Relaxed point defects in LaPt3Al2 (P6/mmm)

Each is one defect in a periodic cell, named by the atoms that it adds and removes. Nearby atoms may have rearranged, and its site needn't be the most stable one. Unless it was free, the lattice is the bulk crystal's, which may come from another functional.

One Al vacancy (Al17La9Pt27), relaxed in r2SCAN:
53
Lattice="-8.4637 -4.8865 0 8.4637 -4.8865 0 0 0 11.8462" pbc="T T T"
La 0 -9.533 0
La -2.613 -5.007 0
La 2.613 -5.007 0
Al -5.535 -3.32 0
Al 5.535 -3.32 0
Al 0 -3.134 0
Al -2.821 -1.629 0
Al 2.821 -1.629 0
Pt -1.39 -7.318 1.911
Pt 1.39 -7.318 1.911
Pt 0 -4.911 1.911
Pt -5.643 -4.889 1.991
Pt 5.643 -4.889 1.991
Pt -4.23 -2.441 1.991
Pt -1.414 -2.443 1.991
Pt 1.414 -2.443 1.991
Pt 4.23 -2.441 1.991
Al -2.761 -8.11 3.92
Al 2.761 -8.11 3.92
Al 0 -6.515 3.915
La -2.852 -4.869 3.931
La 2.852 -4.869 3.931
Al 0 -3.327 3.92
La 0 -0.036 3.931
Al -2.821 -1.629 3.967
Al 2.821 -1.629 3.967
Pt -4.222 -7.334 5.923
Pt -1.404 -7.326 5.923
Pt 1.404 -7.326 5.923
Pt 4.222 -7.334 5.923
Pt -5.643 -4.876 5.923
Pt 0 -4.894 5.923
Pt 5.643 -4.876 5.923
Pt -1.402 -2.45 5.923
Pt 1.402 -2.45 5.923
Al -2.761 -8.11 7.926
Al 2.761 -8.11 7.926
Al 0 -6.515 7.931
La -2.852 -4.869 7.916
La 2.852 -4.869 7.916
Al 0 -3.327 7.926
Al -2.821 -1.629 7.879
Al 2.821 -1.629 7.879
La 0 -0.036 7.916
Pt -1.39 -7.318 9.936
Pt 1.39 -7.318 9.936
Pt -5.643 -4.889 9.855
Pt 0 -4.911 9.936
Pt 5.643 -4.889 9.855
Pt -4.23 -2.441 9.855
Pt -1.414 -2.443 9.855
Pt 1.414 -2.443 9.855
Pt 4.23 -2.441 9.855
